Relaxed structures: R-3m Sr3V2O8(0001) on Cm ScAl3N4(010) [wurtzite (11-20)]

2 cells of Sr3V2O8(0001) on 1 of ScAl3N4(010), with [1-210] along [001]; the film is strained by +4.6% and +0.2% in the plane and −1.2% along its normal. The learned potential PET-MAD placed the film on the substrate, for up to three pairs of terminations. DFT then relaxed up to 6 Å on each side of the interface, with the rest of the substrate held and the rest of the film rigid, and the same atoms of each slab alone.

The interface (36 Al, 48 N, 48 O, 12 Sc, 18 Sr and 12 V atoms), relaxed in r2SCAN+rVV10:
174
Lattice="5.592 0 0 0.0003 10.1111 0 0 0 51.2" pbc="T T F"
Sc 2.716 4.989 6.633
N 4.553 9.406 6.714
N 4.642 4.471 6.917
N 2.858 1.934 6.999
N 2.779 6.927 6.994
Al 3.014 0.13 7.084
Al 4.407 7.66 7.118
Al 4.484 2.709 7.211
N 1.727 4.414 8.328
Sc 0.026 10.06 8.309
Al 5.574 5.096 8.407
Al 1.869 7.601 8.45
N 2.005 9.515 8.447
N 0.006 2.033 8.505
Al 1.829 2.548 8.454
N 0.002 7.06 8.462
Sc 2.772 5.04 9.986
N 4.581 9.48 9.986
Al 2.841 0.035 10.054
N 2.82 2.008 10.059
Al 4.686 2.615 10.095
N 4.776 4.523 10.051
N 2.784 7.117 10.073
Al 4.636 7.603 10.079
N 0.002 2.079 11.64
Al 1.863 2.544 11.64
N 1.758 4.414 11.64
Al 0.037 5.108 11.64
N 0.039 7.068 11.64
Al 1.907 7.681 11.64
N 1.998 9.583 11.64
Sc 0.002 10.11 11.64
Al 2.833 0.052 13.24
N 2.835 2.012 13.24
Al 4.702 2.625 13.24
N 4.794 4.527 13.24
Sc 2.797 5.054 13.24
N 2.798 7.134 13.24
Al 4.659 7.6 13.24
N 4.554 9.47 13.24
N 0.002 2.079 14.841
Al 1.863 2.544 14.841
N 1.758 4.414 14.841
Al 0.037 5.108 14.841
N 0.039 7.068 14.841
Al 1.907 7.681 14.841
N 1.998 9.583 14.841
Sc 0.002 10.11 14.841
Al 2.833 0.052 16.442
N 2.835 2.012 16.442
Al 4.702 2.625 16.442
N 4.794 4.527 16.442
Sc 2.797 5.054 16.442
N 2.798 7.134 16.442
Al 4.659 7.6 16.442
N 4.554 9.47 16.442
N 0.002 2.079 18.043
Al 1.863 2.544 18.043
N 1.758 4.414 18.043
Al 0.037 5.108 18.043
N 0.039 7.068 18.043
Al 1.907 7.681 18.043
N 1.998 9.583 18.043
Sc 0.002 10.11 18.043
Al 2.834 0.031 19.637
N 2.845 2.007 19.582
Al 4.699 2.624 19.617
N 2.791 7.118 19.649
Al 4.652 7.609 19.642
N 4.787 4.532 19.658
Sc 2.786 5.048 19.685
N 4.573 9.487 19.68
Al 1.843 2.534 21.082
N 5.586 2.066 21.191
N 5.591 7.072 21.235
Al 1.867 7.672 21.237
N 1.961 9.561 21.193
N 1.773 4.409 21.343
Al 0.022 5.106 21.288
Sc 5.562 10.087 21.358
N 2.801 1.952 22.652
Al 2.733 0.008 22.843
Al 4.593 2.585 22.777
Al 4.599 7.614 22.84
N 4.778 4.475 22.887
N 2.737 7.156 22.898
Sc 2.815 5.101 23.007
N 4.47 9.476 22.985
Al 1.521 2.724 23.694
N 5.576 2.015 24.247
N 5.574 6.94 24.276
Al 1.608 7.788 24.316
N 1.721 9.61 24.291
N 1.792 4.28 24.55
Al 0.116 5.08 24.479
Sc 5.444 0.084 24.659
O 5.086 4.932 26.266
Sr 4.303 7.335 26.347
O 1.874 7.561 26.302
Sr 1.595 2.468 26.557
O 5.578 9.64 26.775
O 2.767 0.004 27.193
O 4.198 2.423 27.204
V 1.538 9.004 27.278
V 4.193 4.068 27.54
O 2.572 4.535 27.548
O 4.369 7.216 28.715
O 1.167 1.966 28.79
Sr 4.518 0.58 28.895
O 1.364 8.563 28.916
Sr 1.237 5.896 28.991
O 4.848 4.323 29.087
V 1.498 2.219 30.413
V 4.208 7.341 30.388
O 3.079 1.639 30.786
O 1.427 3.875 30.903
O 2.821 6.479 30.903
O 4.091 8.998 30.865
O 0.286 1.228 31.107
O 0.027 6.648 31.055
Sr 4.254 3.886 31.518
Sr 1.458 8.941 31.518
Sr 4.255 0.578 32.868
Sr 1.459 5.633 32.868
O 1.457 0.596 33.501
O 0.049 3.019 33.486
O 2.869 3.02 33.489
O 4.253 5.651 33.501
O 0.073 8.076 33.489
O 2.845 8.074 33.486
V 1.458 2.227 34.063
V 4.255 7.283 34.063
O 4.251 0.506 35.261
O 1.455 5.562 35.261
Sr 4.255 3.917 35.508
Sr 1.459 8.972 35.508
O 1.456 2.283 35.756
O 4.253 7.339 35.756
V 4.253 0.554 36.954
V 1.458 5.61 36.954
O 4.257 2.184 37.519
O 0.045 4.821 37.529
O 2.868 4.816 37.527
O 1.461 7.24 37.519
O 0.072 9.871 37.527
O 2.841 9.877 37.529
Sr 1.458 2.201 38.15
Sr 4.254 7.256 38.15
Sr 4.255 3.948 39.501
Sr 1.459 9.004 39.501
O 1.515 3.99 39.969
O 4.312 9.046 39.969
O 5.563 1.494 40.149
O 2.767 6.55 40.149
O 2.755 1.256 40.165
O 5.551 6.311 40.165
V 4.235 0.527 40.623
V 1.439 5.583 40.623
O 3.998 3.61 41.897
O 1.202 8.665 41.897
Sr 1.51 2.518 42.171
Sr 4.306 7.574 42.171
O 4.26 0.264 42.291
O 1.464 5.32 42.291
V 4.196 3.975 43.551
V 1.4 9.031 43.551
O 1.797 0.565 43.871
O 4.593 5.621 43.871
O 5.401 2.914 44.139
O 2.605 7.969 44.139
O 2.727 3.577 44.316
O 5.523 8.633 44.316
Sr 4.231 0.698 44.533
Sr 1.435 5.754 44.533

The strained slab of R-3m Sr3V2O8(0001) alone (48 O, 18 Sr and 12 V atoms), relaxed in r2SCAN+rVV10:
78
Lattice="5.592 0 0 0.0003 10.1111 0 0 0 32" pbc="T T F"
Sr 1.501 2.031 6.985
Sr 4.253 7.606 6.956
O 4.986 5.271 7.157
O 0.187 9.711 7.201
O 4.566 2.458 7.31
O 1.762 7.398 7.514
O 2.915 9.914 7.565
O 2.429 4.193 7.678
V 4.117 4.01 7.915
V 1.527 9.016 8.017
O 1.258 1.991 9.244
O 4.466 7.365 9.216
Sr 1.075 5.623 9.322
Sr 4.571 0.611 9.405
O 4.518 4.08 9.58
O 1.216 9.143 9.675
V 1.508 2.234 10.897
V 4.192 7.346 10.887
O 3.01 1.545 11.347
O 2.685 6.635 11.281
O 1.502 3.901 11.352
O 4.212 8.978 11.448
O 5.482 6.428 11.53
O 0.192 1.395 11.584
Sr 4.249 3.884 12.032
Sr 1.454 8.939 12.032
Sr 4.25 0.575 13.383
Sr 1.455 5.631 13.383
O 1.452 0.593 14.016
O 0.044 3.016 14.001
O 2.864 3.018 14.004
O 4.248 5.649 14.016
O 0.069 8.074 14.004
O 2.84 8.072 14.001
V 1.454 2.225 14.578
V 4.25 7.28 14.578
O 4.247 0.504 15.776
O 1.451 5.559 15.776
Sr 4.25 3.914 16.023
Sr 1.454 8.97 16.023
O 1.452 2.281 16.27
O 4.248 7.336 16.27
V 4.249 0.552 17.469
V 1.453 5.607 17.469
O 4.253 2.182 18.033
O 0.041 4.819 18.044
O 2.863 4.813 18.042
O 1.457 7.237 18.033
O 0.067 9.869 18.042
O 2.837 9.874 18.044
Sr 1.453 2.198 18.665
Sr 4.25 7.254 18.665
Sr 4.25 3.946 20.015
Sr 1.455 9.001 20.015
O 1.511 3.988 20.484
O 4.307 9.043 20.484
O 2.75 1.253 20.68
O 5.559 1.492 20.663
O 5.546 6.309 20.68
O 2.763 6.548 20.663
V 4.23 0.525 21.138
V 1.434 5.58 21.138
O 3.993 3.607 22.412
O 1.197 8.663 22.412
Sr 1.505 2.516 22.685
Sr 4.301 7.572 22.685
O 4.255 0.262 22.806
O 1.459 5.317 22.806
V 4.191 3.973 24.066
V 1.396 9.028 24.066
O 1.793 0.562 24.386
O 4.589 5.618 24.386
O 5.396 2.911 24.654
O 2.601 7.967 24.654
O 2.722 3.575 24.831
O 5.518 8.63 24.831
Sr 4.226 0.696 25.048
Sr 1.43 5.751 25.048
